Relaxed structures from a DFT study of an O vacancy holding one H in amorphous In-Ga-Zn oxide (In:Ga:Zn = 3:1:2)

They can include metastable forms and reference structures, such as a clean host or a free molecule. Learned potentials proposed many of the starting structures, and made any amorphous part.

A periodic cell (Ga12HIn36O95Zn24, charge +1), relaxed in HSE06:
168
Lattice="12.8884 0 0 0 12.8884 0 0 0 12.8884" pbc="T T T"
Ga 4.162 7.397 0.005
In 10.532 2.077 0.052
O 3.341 5.8 0.061
In 0.483 12.299 0.063
Zn 3.506 1.274 0.227
In 9.219 5.187 0.189
O 9.763 10.294 0.204
O 9.135 0.242 0.301
O 10.562 6.944 0.353
O 12.706 9.851 0.439
O 4.434 2.926 0.547
In 6.56 3.066 0.575
O 8.636 2.734 0.854
O 4.765 10.445 1.134
O 0.505 7.203 1.154
O 1.966 1.042 1.303
O 0.276 4.5 1.425
O 7.967 7.605 1.431
Zn 11.174 10.765 1.403
Ga 5.614 12.225 1.411
In 6.386 9.111 1.458
In 0.354 2.398 1.573
In 1.429 9.091 1.616
O 7.339 11.427 1.604
Zn 6.542 6.077 1.669
O 5.036 7.393 1.672
Ga 8.397 1.141 1.809
O 12.358 12.375 1.877
O 6.544 1.119 1.968
In 11.803 6.069 2.008
O 2.15 11.022 2.13
O 11.194 2.195 2.188
O 9.847 5.208 2.203
O 6.114 4.258 2.288
Zn 4.272 3.658 2.428
O 3.055 5.05 2.847
Zn 2.937 0.945 3.026
O 4.557 12.466 2.959
O 11.05 7.605 3.248
O 2.739 8.576 3.231
In 3.974 10.395 3.207
O 10.402 10.981 3.197
O 9.095 0.401 3.321
Zn 11.06 0.399 3.286
In 9.056 7.005 3.255
O 6.03 9.672 3.405
O 1.091 2.517 3.514
In 8.33 11.064 3.469
In 0.747 11.743 3.507
In 3.801 6.793 3.574
O 0.123 9.735 3.614
O 8.414 3.145 3.682
In 10.384 3.724 3.682
O 7.116 6.428 3.712
O 4.213 2.221 3.829
In 1.308 4.59 3.832
O 12.135 4.949 3.937
In 5.838 0.837 4.02
O 8.721 9.028 4.218
In 6.955 4.37 4.272
In 10.971 9.398 4.389
O 2.159 0.101 4.643
O 1.659 6.545 4.714
O 12.38 0.047 4.821
In 6.693 8.331 4.801
O 7.123 12.11 4.757
Zn 8.614 1.593 4.858
Zn 11.555 6.46 5.01
In 1.307 8.679 4.962
O 5.137 4.713 5.115
O 9.748 5.783 5.06
O 10.42 2.193 5.24
O 4.735 7.457 5.297
O 3.671 10.396 5.289
In 1.003 1.755 5.42
O 6.823 1.901 5.534
Zn 3.87 3.311 5.499
O 1.987 3.846 5.769
O 12.058 8.12 5.803
O 1.073 10.658 6.207
O 7.208 7.199 6.448
O 10.676 10.451 6.431
Ga 6.542 11.521 6.407
In 2.972 11.984 6.358
Zn 4.165 8.93 6.46
O 6.373 9.721 6.472
In 12.286 11.826 6.642
O 5.139 12.738 6.635
In 2.132 6.003 6.654
Zn 8.828 6.158 6.665
O 7.537 4.591 6.8
In 5.701 5.761 6.818
O 2.189 8.178 6.83
Ga 10.883 2.115 6.979
O 12.705 2.504 6.994
Ga 5.904 1.518 7.082
O 4.41 2.55 7.214
Zn 10.921 8.585 7.33
Zn 9.56 11.693 7.446
O 10.971 0.355 7.646
O 3.84 5.626 7.696
O 7.732 12.021 7.729
O 0.572 5.527 7.927
In 1.066 9.458 8.018
O 9.806 3.066 8.094
O 9.329 7.702 8.079
In 7.046 8.455 8.072
Ga 8.024 3.559 8.207
Ga 0.496 3.735 8.192
In 3.078 1.359 8.299
O 4.614 8.931 8.408
O 2.912 11.632 8.489
O 6.829 2.171 8.565
O 12.81 11.185 8.659
H 0.539 1.1 8.777
O 12.265 8.483 8.803
O 6.205 6.598 8.883
O 2.064 3.138 9.092
Zn 4.359 7.174 9.249
Zn 3.291 4.675 9.35
Zn 12.653 6.53 9.412
Ga 3.745 10.237 9.364
O 9.945 11.418 9.42
O 12.286 3.408 9.648
O 10.865 5.845 9.596
Zn 7.95 11.296 9.58
O 0.463 0.808 9.697
O 7.477 9.468 9.718
Ga 9.737 7.22 9.845
In 11.193 0.217 9.858
O 4.523 1.111 9.887
O 8.163 4.367 9.851
O 2.07 9.514 9.861
In 11.486 10.163 10.049
Zn 1.36 11.766 9.998
Ga 5.738 2.495 10.089
In 10.285 3.886 10.078
O 2.898 6.418 10.127
O 4.988 4.172 10.43
O 10.036 1.64 10.802
In 6.737 5.758 10.758
O 4.735 10.672 10.831
In 0.715 2.558 10.938
Zn 2.094 7.93 10.979
O 10.589 8.557 10.966
Zn 5.406 12.577 10.991
Zn 6.118 9.237 11.056
O 8.513 6.882 11.18
O 12.128 11.784 11.236
O 7.44 12.167 11.247
O 0.438 6.838 11.29
Zn 8.28 1.055 11.423
O 5.406 7.47 11.524
O 6.709 2.106 11.578
O 2.11 11.944 11.788
O 1.931 3.671 12.043
O 10.605 4.027 12.145
Zn 3.853 4.178 12.069
In 12.111 8.053 12.453
O 7.291 9.661 12.538
Zn 3.514 10.778 12.532
O 12.602 1.56 12.55
In 8.997 8.386 12.612
O 2.813 8.705 12.725
O 7.144 5.081 12.776
In 1.325 5.547 12.849
Ga 8.285 11.374 12.826
O 4.769 12.813 12.791

A periodic cell (Ga12HIn36O95Zn24, charge +1), relaxed in r2SCAN:
168
Lattice="12.8884 0 0 0 12.8884 0 0 0 12.8884" pbc="T T T"
In 10.514 2.064 0.038
Zn 3.474 1.135 0.14
In 9.188 5.179 0.167
O 9.794 10.3 0.209
In 0.593 12.291 0.167
O 9.126 0.27 0.319
O 10.567 6.937 0.345
O 12.716 9.876 0.427
O 4.4 2.835 0.54
In 6.535 3.021 0.574
O 8.633 2.777 0.876
O 0.481 7.217 1.143
O 4.8 10.432 1.07
O 1.963 0.984 1.283
O 7.977 7.574 1.411
In 6.43 9.099 1.445
Zn 11.198 10.765 1.424
In 0.373 2.438 1.478
O 0.272 4.549 1.468
Ga 5.667 12.228 1.451
O 5.071 7.369 1.594
In 1.424 9.081 1.598
O 7.372 11.381 1.628
Zn 6.528 6.027 1.658
Ga 8.418 1.202 1.859
O 12.369 12.36 1.938
O 6.562 1.101 2.017
In 11.758 6.069 2.013
O 2.122 11.039 2.126
O 11.203 2.234 2.19
O 9.793 5.192 2.206
O 6.082 4.219 2.293
Zn 4.24 3.594 2.433
O 3.035 5.056 2.647
Zn 2.885 0.988 3.043
O 4.548 12.434 2.978
O 2.837 8.458 3.056
In 3.984 10.334 3.086
Zn 11.104 0.458 3.245
O 10.478 10.911 3.234
O 9.161 0.363 3.295
In 9.021 6.988 3.266
O 11.034 7.57 3.28
O 1.192 2.51 3.374
O 6.043 9.686 3.397
In 8.408 11.062 3.481
In 3.865 6.666 3.624
In 0.766 11.716 3.587
O 8.329 3.019 3.689
In 10.302 3.712 3.702
In 1.302 4.636 3.719
O 7.056 6.398 3.717
O 0.213 9.667 3.651
O 4.169 2.226 3.864
O 12.116 4.916 3.968
In 5.783 0.835 4.053
O 8.716 9.004 4.236
In 6.894 4.305 4.317
In 11.041 9.341 4.443
O 1.794 6.533 4.691
O 12.382 0.098 4.805
O 2.171 0.183 4.803
In 6.69 8.337 4.8
O 7.29 12.205 4.814
Zn 8.528 1.462 4.885
In 1.603 8.732 4.906
O 4.996 4.74 5.028
O 9.713 5.694 5.048
Zn 11.538 6.409 5.055
O 3.425 10.19 5.093
O 10.351 2.139 5.223
In 0.871 1.857 5.28
O 4.723 7.475 5.379
O 6.678 1.937 5.605
Zn 3.753 3.357 5.612
O 1.852 3.819 5.675
O 12.013 8.051 5.872
O 1.063 10.734 6.202
In 3.055 11.861 6.317
O 6.314 9.735 6.446
Ga 6.642 11.514 6.405
O 7.211 7.214 6.46
O 10.661 10.441 6.476
O 5.127 12.599 6.493
Zn 8.8 6.138 6.645
Zn 4.214 8.969 6.561
In 12.257 11.854 6.643
O 7.435 4.586 6.677
In 2.068 5.989 6.698
In 5.606 5.831 6.779
O 12.679 2.477 6.95
O 2.186 8.132 6.864
Ga 10.84 2.115 6.958
Ga 5.602 1.46 7.05
O 3.86 2.031 7.102
Zn 10.9 8.555 7.37
O 3.782 5.184 7.496
H 3.367 10.253 7.472
Zn 9.584 11.706 7.52
O 10.964 0.373 7.633
O 7.74 11.992 7.796
O 0.451 5.48 7.894
O 9.689 3.045 8.023
In 1.043 9.472 7.983
Ga 7.896 3.528 8.087
O 9.325 7.626 8.08
In 7.035 8.456 8.102
Ga 0.437 3.684 8.2
O 6.533 2.27 8.459
O 2.921 12.171 8.494
O 4.856 8.957 8.577
O 12.788 11.231 8.646
O 12.277 8.492 8.84
In 2.863 1.344 8.864
O 6.157 6.531 8.857
Ga 3.781 10.442 9.146
O 2.033 3.289 9.159
Zn 3.301 4.811 9.344
Zn 12.665 6.53 9.404
Zn 4.485 7.325 9.542
O 10.008 11.521 9.487
O 12.184 3.226 9.588
O 10.886 5.795 9.634
Zn 8.045 11.251 9.636
O 0.838 0.843 9.723
O 2.766 6.635 9.738
In 11.481 0.3 9.789
O 8.072 4.297 9.761
Ga 9.744 7.173 9.849
O 7.638 9.402 9.763
O 2.124 9.748 9.79
In 10.21 3.824 10.034
In 11.488 10.195 10.071
Zn 1.326 11.801 10.128
O 4.472 1.236 10.202
Ga 5.742 2.577 10.151
O 4.935 4.232 10.477
In 6.731 5.709 10.738
O 4.757 10.797 10.691
O 10.105 1.598 10.751
In 0.68 2.53 10.949
Zn 2.098 8.056 10.868
O 10.561 8.554 10.951
Zn 6.124 9.36 10.983
Zn 5.499 12.622 11.028
O 8.53 6.791 11.198
O 12.304 11.789 11.224
O 0.486 6.899 11.251
O 7.479 12.164 11.254
Zn 8.362 1.023 11.355
O 5.379 7.55 11.427
O 6.824 2.136 11.54
O 2.25 12.031 11.876
O 10.579 4.014 12.109
Zn 3.781 4.085 12.115
O 1.835 3.636 12.169
In 12.107 8.066 12.429
Zn 3.587 10.757 12.447
O 7.3 9.672 12.501
O 12.565 1.523 12.566
In 8.998 8.383 12.58
O 2.82 8.752 12.637
O 3.323 5.865 12.655
O 7.087 5.056 12.764
Ga 8.318 11.391 12.849
O 4.905 12.836 12.821
In 1.315 5.592 12.862
Ga 4.167 7.443 12.857

A periodic cell (Ga12HIn36O95Zn24, charge +1), relaxed in HSE06:
168
Lattice="12.8884 0 0 0 12.8884 0 0 0 12.8884" pbc="T T T"
In 10.515 2.076 0.051
In 0.562 12.339 0.145
Zn 3.504 1.179 0.189
In 9.214 5.221 0.156
O 9.772 10.283 0.197
O 9.142 0.229 0.314
O 10.56 6.952 0.334
O 12.695 9.861 0.423
O 4.438 2.863 0.546
In 6.572 3.032 0.582
O 8.64 2.718 0.907
O 0.476 7.223 1.117
O 4.789 10.428 1.077
O 1.968 1.019 1.299
O 0.28 4.558 1.428
O 7.975 7.583 1.403
In 6.411 9.089 1.441
Zn 11.183 10.764 1.404
In 0.372 2.459 1.5
Ga 5.651 12.207 1.454
Zn 6.534 6.042 1.646
O 5.058 7.37 1.593
In 1.411 9.098 1.569
O 7.367 11.378 1.626
Ga 8.408 1.119 1.832
O 12.362 12.361 1.919
O 6.559 1.077 2.018
In 11.78 6.083 2.002
O 2.111 11.039 2.146
O 11.211 2.239 2.189
O 9.82 5.209 2.185
O 6.111 4.232 2.287
Zn 4.28 3.594 2.452
O 3.074 5.037 2.751
O 2.788 8.484 3.04
O 4.543 12.424 2.982
Zn 2.902 0.956 3.061
In 3.968 10.335 3.09
Zn 11.092 0.467 3.247
O 11.034 7.59 3.248
O 10.453 10.909 3.213
O 9.138 0.378 3.329
In 9.033 7.002 3.251
O 1.165 2.533 3.396
O 5.991 9.626 3.382
In 8.399 11.044 3.475
In 3.825 6.737 3.573
In 0.748 11.727 3.568
O 8.36 3.102 3.732
In 10.326 3.737 3.681
O 7.077 6.415 3.703
O 0.195 9.699 3.673
In 1.314 4.64 3.753
O 4.198 2.194 3.856
O 12.13 4.94 3.937
In 5.811 0.805 4.046
O 8.696 9.002 4.22
In 6.916 4.359 4.299
In 11.033 9.353 4.421
O 1.76 6.557 4.689
O 12.385 0.092 4.8
O 2.159 0.186 4.824
In 6.677 8.317 4.794
O 7.199 12.102 4.76
Zn 8.563 1.547 4.886
In 1.576 8.754 4.908
O 9.715 5.741 5.032
Zn 11.536 6.433 5.026
O 5.081 4.64 5.129
O 3.4 10.182 5.089
O 10.396 2.183 5.222
In 0.867 1.855 5.281
O 4.71 7.436 5.33
O 6.725 1.835 5.62
Zn 3.773 3.292 5.59
O 1.883 3.814 5.683
O 11.988 8.077 5.848
O 1.06 10.745 6.227
In 3.049 11.847 6.322
O 6.284 9.699 6.443
O 10.659 10.466 6.449
Ga 6.614 11.476 6.388
O 7.182 7.203 6.461
Zn 4.2 8.93 6.539
O 5.115 12.566 6.543
Zn 8.799 6.148 6.644
In 12.255 11.851 6.637
O 7.485 4.589 6.733
In 2.083 6.003 6.671
In 5.634 5.788 6.806
O 2.16 8.144 6.854
Ga 10.865 2.125 6.96
O 12.701 2.482 6.952
Ga 5.641 1.422 7.07
O 3.915 2.029 7.129
Zn 10.888 8.581 7.35
O 3.784 5.305 7.543
H 3.364 10.264 7.475
Zn 9.587 11.729 7.507
O 10.982 0.38 7.625
O 7.735 11.959 7.757
O 0.495 5.485 7.894
O 9.716 3.023 8.048
In 1.033 9.484 7.98
Ga 7.926 3.514 8.12
O 9.32 7.644 8.073
In 7 8.441 8.098
Ga 0.467 3.69 8.197
O 6.564 2.253 8.476
O 2.889 12.175 8.497
O 4.824 8.921 8.569
O 12.769 11.235 8.647
O 12.266 8.51 8.82
In 2.887 1.334 8.859
O 6.182 6.516 8.878
O 2.056 3.26 9.129
Ga 3.769 10.418 9.141
Zn 3.296 4.793 9.35
Zn 12.645 6.536 9.38
Zn 4.493 7.288 9.547
O 10.001 11.523 9.469
O 12.217 3.29 9.602
O 10.869 5.809 9.626
Zn 8.035 11.247 9.612
O 0.814 0.856 9.73
O 7.597 9.406 9.738
In 11.473 0.289 9.786
O 8.1 4.278 9.793
Ga 9.74 7.195 9.836
O 2.11 9.738 9.774
O 2.802 6.59 9.878
In 10.235 3.832 10.039
In 11.476 10.204 10.059
Zn 1.315 11.813 10.115
O 4.492 1.229 10.188
Ga 5.76 2.566 10.164
O 4.959 4.222 10.488
In 6.757 5.695 10.74
O 4.74 10.787 10.68
O 10.132 1.592 10.77
In 0.68 2.529 10.944
Zn 2.08 8.071 10.872
O 10.561 8.569 10.939
Zn 6.109 9.343 10.983
Zn 5.489 12.609 11.038
O 8.532 6.811 11.187
O 0.457 6.918 11.24
O 12.273 11.791 11.222
O 7.478 12.155 11.244
Zn 8.375 1.012 11.365
O 5.377 7.534 11.448
O 6.834 2.128 11.558
O 2.2 12.006 11.882
O 1.848 3.677 12.09
O 10.552 4.01 12.111
Zn 3.795 4.118 12.127
In 12.09 8.072 12.422
Zn 3.574 10.77 12.448
O 7.281 9.662 12.506
O 12.573 1.556 12.583
In 8.984 8.387 12.573
O 2.812 8.752 12.642
O 7.131 5.054 12.763
In 1.293 5.6 12.808
O 3.307 5.853 12.772
Ga 8.301 11.37 12.836
O 4.873 12.817 12.83
Ga 4.149 7.436 12.853
